Relaxed structures from a DFT study of these cases:
- a Ge dangling bond (backed by two Si and one Ge) with added H near the interface of SiO2 on relaxed Si0.25Ge0.75(001)
- a Ge dangling bond (backed by two Si and one Ge) near the interface of SiO2 on relaxed Si0.25Ge0.75(001)

They can include metastable forms and reference structures, such as a clean host or a free molecule. Learned potentials proposed many of the starting structures, and made any amorphous part.

A periodic cell (Ge70H5O72Si66, charge +1), relaxed in HSE06:
213
Lattice="11.2212 0 0 0 11.2212 0 0.0683 0.5976 30.4881" pbc="T T T"
O 10.58 5.574 0.118
O 11.148 0.301 0.369
Ge 6.687 1.165 0.482
Ge 1.682 7.413 0.465
O 5.391 9.293 0.455
O 3.597 11.11 0.453
Si 4.809 4.818 0.712
Si 6.695 6.37 0.724
Si 0.981 1.475 0.793
Si 10.095 10.354 0.818
Si 9.646 4.494 0.886
Si 5.902 8.363 1.7
Si 2.773 0.375 1.808
Ge 5.684 2.926 1.913
Ge 2.917 5.811 1.858
Ge 0.119 8.632 1.948
Ge 8.35 0.174 2.01
Ge 11.068 3.03 2.093
Ge 8.322 5.743 2.326
Ge 4.186 1.603 3.32
Ge 1.476 4.395 3.316
Ge 4.318 7.257 3.26
Ge 7.059 9.813 3.311
Ge 1.596 10.02 3.299
Ge 9.878 7.268 3.407
Ge 9.722 1.58 3.488
Ge 7.023 4.176 3.576
Ge 0.051 0.132 4.724
Si 2.843 3.002 4.747
Si 2.952 8.625 4.714
Ge 5.597 11.298 4.674
Ge 5.576 5.735 4.768
Ge 0.044 5.774 4.752
Si 8.494 8.607 4.807
Si 8.447 2.91 4.962
Ge 1.449 1.586 6.118
Ge 1.524 7.204 6.071
Ge 7.062 7.174 6.114
Si 4.243 9.969 6.148
Si 9.861 9.983 6.147
Ge 7.007 1.473 6.18
Si 9.881 4.344 6.158
Si 4.192 4.357 6.161
Ge 2.856 0.156 7.536
Ge 5.598 2.952 7.542
Ge 8.415 5.691 7.504
Ge 0.116 8.637 7.482
Ge 5.634 8.58 7.533
Ge 0.042 2.971 7.557
Ge 2.841 5.765 7.551
Ge 8.485 11.346 7.577
Ge 10.112 6.925 8.717
Ge 4.206 1.582 9.008
Ge 9.848 1.582 8.991
Ge 1.483 4.322 8.987
Ge 7.045 4.317 8.998
Ge 4.222 7.197 8.974
Ge 1.472 9.982 9.014
Ge 7.014 9.996 8.977
H 9.188 7.882 9.772
Si 2.863 2.984 10.41
Si 8.472 2.963 10.387
Ge 0.068 5.673 10.435
Ge 5.601 5.754 10.373
Si 2.868 8.589 10.395
Ge 0.029 11.391 10.414
Ge 5.622 11.4 10.417
Si 8.231 8.79 10.619
Ge 1.462 1.62 11.811
Ge 7.077 1.613 11.802
Si 9.806 4.325 11.784
Si 4.21 4.375 11.777
Ge 1.459 7.177 11.766
Ge 6.965 7.16 11.841
Si 4.231 9.972 11.767
Si 9.827 10.031 11.811
Ge 11.175 8.545 13.107
Ge 11.237 3.021 13.23
Ge 5.652 3.068 13.173
Ge 2.822 5.725 13.215
Ge 8.428 5.728 13.165
Ge 5.548 8.591 13.236
Ge 2.903 11.395 13.165
Ge 8.472 11.41 13.232
Ge 1.39 9.966 14.431
Ge 4.337 1.615 14.589
Ge 9.831 7.097 14.573
Ge 7.079 9.932 14.598
Ge 9.841 1.631 14.67
Ge 1.443 4.355 14.74
Ge 6.994 4.467 14.7
Ge 4.115 7.191 14.672
Si 8.502 8.537 15.941
Si 2.647 8.609 15.942
Si 2.883 2.882 16.047
Si 8.425 3.042 16.015
Ge 0.083 11.357 15.958
Ge 5.752 11.383 16.011
Ge 11.236 5.826 16.151
Ge 5.564 5.926 16.158
Ge 3.766 10.386 17.041
Si 2.041 0.876 17.128
Si 10.302 9.527 17.114
Si 0.818 7.85 17.273
Si 7.21 1.567 17.357
Si 4.261 4.301 17.391
Si 7.062 7.394 17.441
Ge 9.912 4.215 17.512
H 10.933 3.161 17.968
O 8.412 0.917 18.292
O 7.763 6.279 18.375
O 3.292 5.088 18.494
O 6.492 8.55 18.464
H 3.97 10.028 18.51
Si 5.537 2.675 18.555
O 9.879 9.96 18.642
O 1.852 0.828 18.779
O 1.005 7.723 18.915
O 4.349 1.618 18.964
Si 8.885 5.512 19.246
Si 9.001 11.097 19.386
O 0.897 5.241 19.65
Si 2.919 1.604 19.722
O 2.275 3.061 19.845
Si 2.383 4.642 19.763
O 9.945 6.615 19.796
O 6.21 3.184 19.93
Si 0.324 6.718 19.989
Si 6.649 9.167 19.959
O 7.698 10.388 20.035
O 9.964 0.623 20.468
O 8.144 4.829 20.516
O 5.203 9.697 20.484
Si 6.703 4.268 21.001
O 7.142 8.02 21.003
O 5.582 5.428 21.058
O 3.182 1.012 21.181
O 2.991 5.138 21.157
O 3.976 7.521 21.272
O 0.674 7.164 21.491
Si 4.224 5.989 21.714
Si 4.419 9.005 21.732
Si 10.562 11.477 21.942
O 3.128 9.844 22.188
O 10.062 9.963 22.165
O 0.951 11.469 22.176
O 6.856 3.495 22.393
Si 2.556 11.356 22.373
Si 6.932 8.008 22.613
O 5.537 8.805 22.912
O 9.91 1.249 23.026
Si 0.505 6.915 23.076
O 6.892 6.496 23.162
O 4.209 5.842 23.32
O 11.022 5.497 23.38
O 8.144 8.698 23.37
Si 9.664 9.157 23.493
O 10.744 8.006 23.719
O 3.099 0.653 23.804
O 1.925 7.01 23.821
Si 6.577 3.053 23.914
O 5.208 2.22 24.055
O 7.733 2.024 24.361
Si 9.341 1.963 24.354
O 9.881 3.459 24.359
Si 3.204 6.312 24.499
Si 10.14 5.001 24.639
Si 7.172 5.928 24.657
O 6.561 4.428 24.789
O 8.77 5.834 24.828
O 9.669 10.083 24.776
Si 4.09 1.382 24.861
O 2.799 5.015 25.352
O 3.934 7.387 25.452
O 9.821 1.224 25.713
O 3.206 2.444 25.683
O 6.529 6.989 25.71
O 4.757 11.578 25.939
O 10.974 5.163 26.005
Si 10.229 10.912 25.997
O 0.62 10.771 26.11
Si 3.226 3.877 26.4
Si 5.197 7.594 26.44
O 5.23 9.159 26.867
O 4.658 4.194 27.072
Si 4.514 10.581 27.204
O 9.586 10.297 27.35
O 2.91 10.425 27.372
Si 1.43 11.018 27.493
O 2.194 3.837 27.616
Si 10.736 5.072 27.587
O 1.335 1.369 27.804
O 5.022 6.715 27.789
O 9.236 5.576 27.951
O 10.948 3.549 28.136
Si 5.244 5.165 28.211
O 6.803 4.754 28.345
O 0.585 6.079 28.282
Si 1.182 2.859 28.372
O 5.043 11.162 28.645
Si 10.307 9.746 28.683
O 0.643 10.222 28.665
O 10.35 8.149 28.86
Si 8.078 5.426 29.059
Si 0.178 7.073 29.492
O 4.527 4.975 29.65
H 7.451 2.321 29.735
O 7.547 6.823 29.738
O 1.562 2.829 29.936
O 9.506 10.373 29.932
O 8.678 4.476 30.25
Si 5.11 11.329 30.274
H 2.761 9.032 30.436

A periodic cell (Ge70H5O72Si66, charge +1), relaxed in HSE06:
213
Lattice="11.2212 0 0 0 11.2212 0 0.0683 0.5976 30.4881" pbc="T T T"
O 10.577 5.576 0.109
O 11.147 0.309 0.36
O 5.385 9.296 0.448
O 3.594 11.116 0.444
Ge 6.686 1.169 0.478
Ge 1.678 7.42 0.462
Si 4.806 4.824 0.708
Si 6.69 6.376 0.72
Si 0.979 1.481 0.789
Si 10.093 10.364 0.815
Si 9.641 4.499 0.881
Si 5.894 8.367 1.696
Si 2.771 0.379 1.802
Ge 5.684 2.931 1.905
Ge 2.914 5.818 1.854
Ge 0.115 8.639 1.944
Ge 8.351 0.186 2.011
Ge 11.064 3.038 2.088
Ge 8.32 5.752 2.318
Ge 4.184 1.608 3.309
Ge 1.471 4.404 3.31
Ge 4.308 7.266 3.262
Ge 7.062 9.814 3.3
Ge 1.593 10.027 3.295
Ge 9.876 7.274 3.403
Ge 9.72 1.596 3.493
Ge 7.021 4.184 3.568
Ge 0.047 0.137 4.719
Si 2.839 3.007 4.735
Si 2.931 8.627 4.72
Ge 5.595 11.298 4.653
Ge 5.577 5.743 4.76
Ge 0.043 5.78 4.75
Si 8.492 8.613 4.804
Si 8.451 2.938 4.967
Ge 7.008 1.474 6.149
Ge 1.446 1.595 6.108
Si 4.187 4.363 6.146
Ge 1.49 7.221 6.089
Ge 7.073 7.164 6.109
Si 4.24 9.977 6.132
Si 9.868 9.982 6.144
Si 9.876 4.378 6.175
Ge 2.857 0.159 7.52
Ge 5.593 2.938 7.505
Ge 0.042 2.983 7.545
Ge 2.83 5.771 7.534
Ge 8.471 5.764 7.541
Ge 0.054 8.6 7.52
Ge 5.646 8.592 7.503
Ge 8.476 11.347 7.551
Ge 7.074 4.296 8.921
Ge 4.229 7.207 8.938
Ge 4.211 1.581 8.99
Ge 9.854 1.573 8.966
Ge 1.453 4.36 8.98
Ge 9.864 7.189 8.957
Ge 1.467 9.973 8.974
Ge 7.051 9.961 8.961
Ge 5.586 5.689 10.285
Si 8.496 8.637 10.323
Si 2.853 3 10.382
Si 8.485 2.963 10.357
Ge 11.23 5.737 10.38
Si 2.857 8.576 10.37
Ge 0.04 11.38 10.389
Ge 5.654 11.388 10.382
Ge 7.266 6.956 11.512
Ge 1.452 7.16 11.739
Si 4.195 10.012 11.712
Si 9.832 9.975 11.733
Ge 1.465 1.62 11.779
Ge 7.09 1.61 11.769
Si 9.861 4.297 11.75
Si 4.22 4.364 11.761
H 6.189 7.649 12.58
Ge 5.662 3.054 13.147
Ge 11.193 8.551 13.076
Ge 2.89 11.412 13.15
Ge 0.038 3.002 13.211
Ge 2.821 5.722 13.184
Ge 8.494 5.662 13.159
Ge 8.499 11.388 13.156
Ge 5.362 8.804 13.424
Ge 1.385 9.969 14.42
Ge 9.846 7.109 14.544
Ge 4.337 1.622 14.573
Ge 9.84 1.615 14.633
Ge 7.129 9.982 14.613
Ge 1.447 4.355 14.724
Ge 6.987 4.463 14.674
Ge 4.054 7.168 14.714
Si 8.506 8.525 15.929
Ge 0.079 11.359 15.946
Si 2.883 2.886 16.036
Si 8.428 3.037 15.985
Si 2.616 8.62 15.96
Ge 5.752 11.407 16.013
Ge 11.234 5.831 16.134
Ge 5.57 5.925 16.151
Ge 3.767 10.391 17.037
Si 2.038 0.88 17.116
Si 10.294 9.533 17.106
Si 0.796 7.851 17.278
Si 7.215 1.587 17.357
Si 4.26 4.302 17.384
Si 7.062 7.396 17.434
Ge 9.911 4.213 17.487
H 10.935 3.162 17.942
O 8.413 0.933 18.291
O 7.763 6.274 18.36
O 3.292 5.098 18.48
O 6.497 8.552 18.456
H 3.978 10.035 18.504
Si 5.531 2.678 18.555
O 9.864 9.966 18.631
O 1.848 0.83 18.768
O 4.348 1.609 18.945
O 0.989 7.724 18.917
Si 8.881 5.501 19.23
Si 8.996 11.105 19.382
O 0.897 5.24 19.641
Si 2.919 1.603 19.709
O 2.285 3.065 19.822
Si 2.387 4.646 19.751
O 9.938 6.6 19.789
O 6.182 3.178 19.942
Si 0.316 6.711 19.989
Si 6.648 9.171 19.954
O 7.69 10.398 20.026
O 9.963 0.625 20.464
O 8.136 4.812 20.492
O 5.199 9.697 20.472
Si 6.696 4.268 20.999
O 7.144 8.025 20.997
O 2.995 5.139 21.145
O 5.584 5.437 21.052
O 3.18 1.017 21.169
O 3.971 7.525 21.265
O 0.665 7.159 21.488
Si 4.223 5.994 21.708
Si 4.415 9.008 21.724
Si 10.56 11.481 21.94
O 3.125 9.85 22.178
O 10.064 9.966 22.161
O 0.949 11.477 22.169
O 6.857 3.503 22.392
Si 2.555 11.362 22.365
Si 6.931 8.013 22.608
O 5.534 8.81 22.902
O 9.905 1.253 23.021
Si 0.5 6.915 23.076
O 6.892 6.501 23.157
O 4.206 5.846 23.312
O 11.02 5.497 23.379
O 8.142 8.707 23.363
Si 9.663 9.161 23.49
O 10.74 8.008 23.715
O 3.099 0.661 23.795
O 1.923 7.013 23.813
Si 6.574 3.059 23.914
O 5.203 2.229 24.05
O 7.728 2.026 24.356
Si 9.336 1.966 24.352
O 9.872 3.463 24.353
Si 3.202 6.316 24.494
Si 10.136 5.003 24.639
Si 7.171 5.935 24.654
O 6.559 4.435 24.787
O 8.769 5.841 24.824
O 9.668 10.088 24.772
Si 4.087 1.389 24.857
O 2.796 5.019 25.345
O 3.933 7.393 25.442
O 9.817 1.228 25.709
O 3.2 2.449 25.677
O 6.527 6.998 25.703
O 4.755 11.584 25.933
O 10.97 5.163 26.003
Si 10.227 10.917 25.996
O 0.617 10.778 26.106
Si 3.221 3.882 26.396
Si 5.193 7.6 26.434
O 5.225 9.165 26.859
O 4.654 4.199 27.066
Si 4.511 10.588 27.201
O 9.582 10.301 27.347
O 2.907 10.435 27.366
Si 1.426 11.026 27.49
O 2.188 3.844 27.61
Si 10.732 5.079 27.586
O 1.329 1.377 27.798
O 5.016 6.719 27.781
O 9.231 5.584 27.945
O 10.944 3.557 28.137
Si 5.24 5.17 28.206
O 6.8 4.761 28.336
O 0.582 6.089 28.275
Si 1.178 2.866 28.371
O 5.042 11.169 28.639
Si 10.303 9.753 28.682
O 0.64 10.229 28.661
O 10.346 8.157 28.859
Si 8.073 5.433 29.054
Si 0.176 7.081 29.489
O 4.524 4.981 29.644
H 7.448 2.323 29.728
O 7.539 6.83 29.731
O 1.562 2.835 29.932
O 9.502 10.384 29.928
O 8.673 4.482 30.243
Si 5.108 11.334 30.27
H 2.755 9.038 30.426

A periodic cell (Ge70H5O72Si66, net moment 1 μB), relaxed in HSE06:
213
Lattice="11.2212 0 0 0 11.2212 0 0.0683 0.5976 30.4881" pbc="T T T"
O 10.581 5.559 0.107
O 11.153 0.29 0.358
O 5.398 9.284 0.447
Ge 6.691 1.16 0.488
Ge 1.688 7.402 0.478
O 3.599 11.102 0.451
Si 4.82 4.814 0.715
Si 6.707 6.366 0.724
Si 0.984 1.463 0.796
Si 10.103 10.343 0.818
Si 9.651 4.482 0.891
Si 5.915 8.357 1.697
Si 2.777 0.366 1.813
Ge 5.689 2.922 1.921
Ge 2.929 5.801 1.867
Ge 8.357 0.159 2.006
Ge 0.124 8.625 1.958
Ge 11.073 3.019 2.096
Ge 8.329 5.735 2.328
Ge 4.189 1.595 3.325
Ge 1.481 4.387 3.321
Ge 4.343 7.249 3.257
Ge 7.064 9.805 3.316
Ge 1.608 10.011 3.306
Ge 9.884 7.258 3.417
Ge 9.73 1.556 3.486
Ge 7.034 4.167 3.584
Ge 0.057 0.117 4.735
Si 2.974 8.613 4.705
Ge 5.604 11.294 4.683
Si 2.847 2.995 4.754
Ge 5.592 5.731 4.779
Ge 0.054 5.766 4.762
Si 8.497 8.599 4.816
Si 8.461 2.889 4.955
Ge 1.452 1.579 6.125
Si 9.88 4.326 6.149
Ge 1.543 7.207 6.061
Ge 7.079 7.163 6.135
Ge 7.014 1.469 6.188
Si 4.198 4.354 6.166
Si 4.248 9.962 6.152
Si 9.871 9.965 6.162
Ge 2.857 0.148 7.542
Ge 5.604 2.954 7.55
Ge 8.459 5.68 7.496
Ge 0.125 8.593 7.473
Ge 5.646 8.584 7.542
Ge 0.043 2.97 7.559
Ge 2.841 5.763 7.552
Ge 8.482 11.33 7.586
Ge 10.114 6.928 8.725
Ge 4.199 1.589 9.013
Ge 9.845 1.58 8.991
Ge 1.484 4.32 8.991
Ge 7.056 4.334 8.988
Ge 4.223 7.198 8.975
Ge 1.457 9.971 9.002
Ge 7 10.007 9.002
H 9.138 7.913 9.747
Si 2.861 2.985 10.403
Si 8.468 2.97 10.384
Ge 0.067 5.672 10.402
Ge 5.609 5.763 10.377
Si 2.86 8.592 10.393
Ge 5.612 11.407 10.413
Ge 11.237 11.379 10.416
Si 8.181 8.834 10.654
Ge 1.452 1.621 11.801
Ge 7.074 1.615 11.799
Si 9.809 4.34 11.772
Si 4.206 4.382 11.771
Ge 1.443 7.174 11.753
Ge 6.945 7.192 11.85
Si 4.226 9.974 11.764
Si 9.79 10.044 11.816
Ge 8.417 5.742 13.148
Ge 11.161 8.556 13.088
Ge 11.227 3.027 13.223
Ge 5.648 3.075 13.165
Ge 2.816 5.736 13.208
Ge 5.526 8.59 13.245
Ge 2.892 11.398 13.158
Ge 8.474 11.428 13.24
Ge 1.375 9.97 14.425
Ge 4.329 1.622 14.58
Ge 9.822 7.108 14.561
Ge 7.069 9.941 14.587
Ge 9.83 1.652 14.678
Ge 1.437 4.363 14.729
Ge 6.988 4.481 14.69
Ge 4.094 7.204 14.682
Si 8.492 8.547 15.934
Si 2.627 8.618 15.946
Si 2.873 2.889 16.041
Si 8.416 3.062 16.017
Ge 0.073 11.368 15.954
Ge 5.746 11.389 16.005
Ge 11.229 5.84 16.14
Ge 5.554 5.935 16.154
Ge 3.757 10.394 17.037
Si 2.033 0.882 17.123
Si 10.29 9.536 17.108
Si 0.803 7.861 17.273
Si 7.202 1.577 17.35
Si 4.255 4.306 17.384
Si 7.055 7.403 17.436
Ge 9.903 4.236 17.507
H 10.918 3.182 17.978
O 8.398 0.93 18.304
O 7.756 6.302 18.392
Si 5.53 2.683 18.546
O 3.29 5.084 18.504
O 6.484 8.561 18.464
H 3.957 10.041 18.509
O 9.867 9.968 18.642
O 1.844 0.838 18.78
O 0.993 7.73 18.92
O 4.344 1.628 18.97
Si 8.882 5.523 19.245
Si 8.992 11.104 19.383
Si 2.913 1.607 19.72
O 0.893 5.245 19.66
Si 2.379 4.642 19.768
O 9.939 6.619 19.818
O 2.267 3.063 19.868
O 6.2 3.19 19.928
Si 0.32 6.723 19.992
Si 6.646 9.174 19.956
O 7.695 10.393 20.046
O 9.959 0.625 20.472
O 8.141 4.834 20.516
O 5.202 9.704 20.492
Si 6.701 4.27 20.995
O 7.136 8.024 21.002
O 5.58 5.431 21.066
O 3.18 1.008 21.178
O 2.986 5.141 21.165
O 3.973 7.524 21.275
O 0.679 7.168 21.496
Si 4.221 5.991 21.715
Si 4.418 9.006 21.734
Si 10.562 11.476 21.94
O 3.126 9.843 22.197
O 10.069 9.959 22.166
O 0.949 11.47 22.181
O 6.858 3.495 22.388
Si 2.556 11.357 22.372
Si 6.93 8.01 22.61
O 5.534 8.802 22.917
O 9.909 1.244 23.029
Si 0.505 6.913 23.077
O 6.898 6.497 23.161
O 4.208 5.848 23.323
O 11.026 5.492 23.381
O 8.142 8.703 23.368
Si 9.664 9.154 23.491
O 10.738 7.998 23.721
O 3.1 0.656 23.804
O 1.921 7.01 23.831
Si 6.579 3.054 23.908
O 5.212 2.217 24.049
O 7.736 2.028 24.36
Si 9.344 1.959 24.357
O 9.89 3.453 24.364
Si 3.204 6.314 24.504
Si 10.146 4.997 24.642
Si 7.175 5.927 24.654
O 6.56 4.428 24.784
O 8.773 5.826 24.827
O 9.67 10.08 24.775
Si 4.095 1.381 24.859
O 2.801 5.015 25.355
O 3.936 7.387 25.457
O 9.818 1.217 25.716
O 3.216 2.447 25.68
O 6.533 6.989 25.706
O 4.765 11.578 25.937
O 10.981 5.163 26.005
Si 10.232 10.906 25.997
O 0.624 10.77 26.101
Si 3.235 3.878 26.403
Si 5.202 7.593 26.441
O 5.238 9.16 26.862
O 4.669 4.199 27.067
Si 4.521 10.581 27.204
O 9.594 10.284 27.348
O 2.916 10.422 27.356
Si 1.436 11.015 27.484
O 2.206 3.831 27.62
Si 10.746 5.068 27.589
O 1.344 1.366 27.79
O 5.031 6.714 27.789
O 9.245 5.567 27.948
O 10.959 3.541 28.127
Si 5.256 5.164 28.213
O 6.815 4.752 28.335
O 0.599 6.07 28.282
Si 1.191 2.851 28.373
O 5.043 11.161 28.644
Si 10.319 9.734 28.682
O 0.653 10.217 28.655
O 10.369 8.138 28.849
Si 8.089 5.418 29.061
Si 0.193 7.064 29.498
O 4.54 4.969 29.647
H 7.444 2.31 29.731
O 7.559 6.816 29.733
O 1.568 2.814 29.934
O 9.517 10.36 29.927
O 8.686 4.464 30.246
Si 5.115 11.325 30.28
H 2.758 9.019 30.426

A periodic cell (Ge70H5O72Si66, net moment 1 μB), relaxed in HSE06:
213
Lattice="11.2212 0 0 0 11.2212 0 0.0683 0.5976 30.4881" pbc="T T T"
O 10.58 5.562 0.106
O 11.153 0.299 0.357
O 5.392 9.277 0.447
Ge 6.693 1.156 0.494
Ge 1.687 7.41 0.478
O 3.599 11.1 0.456
Si 4.822 4.809 0.712
Si 6.702 6.361 0.725
Si 0.986 1.467 0.799
Si 10.102 10.355 0.824
Si 9.651 4.485 0.889
Si 5.904 8.349 1.7
Si 2.775 0.366 1.817
Ge 5.688 2.918 1.92
Ge 2.936 5.806 1.856
Ge 8.361 0.172 2.024
Ge 0.121 8.632 1.96
Ge 11.078 3.027 2.098
Ge 8.33 5.739 2.327
Ge 4.191 1.59 3.322
Ge 1.502 4.391 3.307
Ge 4.316 7.259 3.276
Ge 7.073 9.785 3.3
Ge 1.598 10.018 3.315
Ge 9.886 7.259 3.417
Ge 9.729 1.587 3.505
Ge 7.029 4.173 3.581
Ge 5.605 11.264 4.647
Ge 0.052 0.128 4.741
Ge 0.08 5.768 4.739
Si 2.934 8.616 4.743
Si 2.853 2.996 4.751
Ge 5.586 5.736 4.775
Si 8.497 8.596 4.82
Si 8.458 2.928 4.981
Ge 7.016 1.435 6.136
Ge 1.458 1.588 6.127
Ge 1.49 7.213 6.114
Ge 7.072 7.156 6.135
Si 4.198 4.359 6.165
Si 9.915 4.37 6.152
Si 4.248 9.967 6.15
Si 9.871 9.967 6.164
Ge 2.864 0.154 7.543
Ge 5.6 2.887 7.481
Ge 8.548 5.773 7.503
Ge 5.65 8.591 7.538
Ge 0.045 2.975 7.558
Ge 2.831 5.761 7.561
Ge 0.044 8.589 7.554
Ge 8.478 11.333 7.57
Ge 7.33 4.072 8.713
Ge 9.88 1.542 8.98
Ge 4.215 1.586 9.016
Ge 1.439 4.36 9.002
Ge 9.839 7.2 9.007
Ge 4.155 7.27 8.96
Ge 1.453 9.984 9
Ge 7.059 9.957 8.998
H 6.3 5.026 9.665
Si 8.539 2.909 10.377
Si 2.841 3.006 10.401
Ge 11.221 5.746 10.403
Si 2.83 8.619 10.4
Si 8.431 8.593 10.394
Ge 0.038 11.364 10.411
Ge 5.639 11.378 10.404
Ge 5.349 6.005 10.612
Si 9.8 9.97 11.74
Ge 1.457 1.619 11.8
Ge 7.075 1.614 11.781
Si 9.817 4.339 11.77
Si 4.129 4.38 11.841
Ge 1.443 7.17 11.766
Ge 7.027 7.253 11.834
Si 4.232 9.976 11.762
Ge 8.407 5.725 13.141
Ge 11.166 8.555 13.091
Ge 11.232 3.024 13.22
Ge 5.649 3.075 13.158
Ge 5.574 8.623 13.236
Ge 2.901 11.4 13.157
Ge 8.474 11.379 13.181
Ge 2.77 5.731 13.259
Ge 1.383 9.968 14.421
Ge 4.329 1.628 14.58
Ge 9.83 1.614 14.633
Ge 9.814 7.102 14.552
Ge 7.076 9.964 14.608
Ge 6.986 4.472 14.69
Ge 4.124 7.206 14.653
Ge 1.402 4.359 14.767
Si 8.496 8.546 15.932
Si 2.646 8.612 15.932
Ge 0.077 11.364 15.946
Si 2.869 2.891 16.046
Si 8.419 3.031 15.99
Ge 5.744 11.405 16.015
Ge 5.557 5.935 16.149
Ge 11.198 5.837 16.153
Ge 3.758 10.393 17.034
Si 2.033 0.881 17.121
Si 10.301 9.532 17.103
Si 0.812 7.851 17.265
Si 7.205 1.58 17.355
Si 4.254 4.309 17.383
Si 7.058 7.401 17.433
Ge 9.887 4.215 17.5
H 10.916 3.174 17.971
O 8.402 0.93 18.305
O 7.751 6.293 18.386
Si 5.532 2.687 18.546
O 3.294 5.089 18.505
O 6.486 8.556 18.464
H 3.958 10.038 18.505
O 9.878 9.969 18.636
O 1.846 0.837 18.779
O 0.997 7.721 18.913
O 4.348 1.625 18.961
Si 8.874 5.509 19.238
Si 8.999 11.101 19.38
Si 2.919 1.605 19.716
O 0.894 5.237 19.656
Si 2.382 4.642 19.767
O 9.938 6.604 19.799
O 2.278 3.062 19.864
O 6.188 3.19 19.936
Si 0.317 6.714 19.983
Si 6.65 9.17 19.955
O 7.704 10.386 20.04
O 9.964 0.623 20.47
O 8.136 4.83 20.516
O 5.207 9.703 20.491
Si 6.696 4.271 20.998
O 7.139 8.021 21.002
O 5.579 5.436 21.066
O 3.186 1.006 21.174
O 2.985 5.144 21.165
O 3.972 7.527 21.274
O 0.667 7.162 21.489
Si 4.219 5.994 21.715
Si 4.421 9.008 21.733
Si 10.565 11.477 21.94
O 3.13 9.845 22.196
O 10.071 9.963 22.17
O 0.953 11.473 22.178
O 6.853 3.498 22.392
Si 2.56 11.359 22.369
Si 6.933 8.009 22.61
O 5.537 8.802 22.916
O 9.912 1.247 23.028
Si 0.502 6.911 23.072
O 6.9 6.497 23.163
O 4.209 5.85 23.323
O 11.022 5.492 23.381
O 8.144 8.704 23.367
Si 9.665 9.155 23.493
O 10.74 7.999 23.719
O 3.101 0.658 23.802
O 1.92 7.008 23.821
Si 6.578 3.055 23.912
O 5.21 2.221 24.057
O 7.734 2.025 24.357
Si 9.342 1.96 24.356
O 9.882 3.456 24.365
Si 3.201 6.314 24.501
Si 10.143 4.999 24.644
Si 7.175 5.929 24.657
O 6.564 4.429 24.788
O 8.773 5.832 24.833
O 9.671 10.078 24.78
Si 4.092 1.383 24.863
O 2.799 5.015 25.353
O 3.931 7.388 25.456
O 9.816 1.219 25.714
O 3.208 2.447 25.682
O 6.528 6.992 25.706
O 4.759 11.579 25.941
O 10.981 5.162 26.006
Si 10.23 10.908 26.001
O 0.621 10.773 26.108
Si 3.232 3.879 26.403
Si 5.197 7.594 26.441
O 5.231 9.16 26.864
O 4.667 4.198 27.063
Si 4.516 10.582 27.21
O 9.589 10.293 27.354
O 2.911 10.426 27.365
Si 1.432 11.021 27.492
O 2.205 3.837 27.622
Si 10.745 5.075 27.591
O 1.34 1.373 27.794
O 5.026 6.712 27.788
O 9.243 5.574 27.948
O 10.96 3.551 28.136
Si 5.255 5.162 28.211
O 6.815 4.754 28.331
O 0.594 6.084 28.279
Si 1.191 2.859 28.378
O 5.043 11.161 28.648
Si 10.312 9.745 28.69
O 0.647 10.226 28.663
O 10.361 8.148 28.859
Si 8.086 5.422 29.061
Si 0.189 7.073 29.499
O 4.54 4.964 29.645
H 7.446 2.305 29.735
O 7.553 6.819 29.732
O 1.572 2.82 29.938
O 9.511 10.373 29.935
O 8.684 4.468 30.245
Si 5.114 11.321 30.285
H 2.754 9.029 30.422
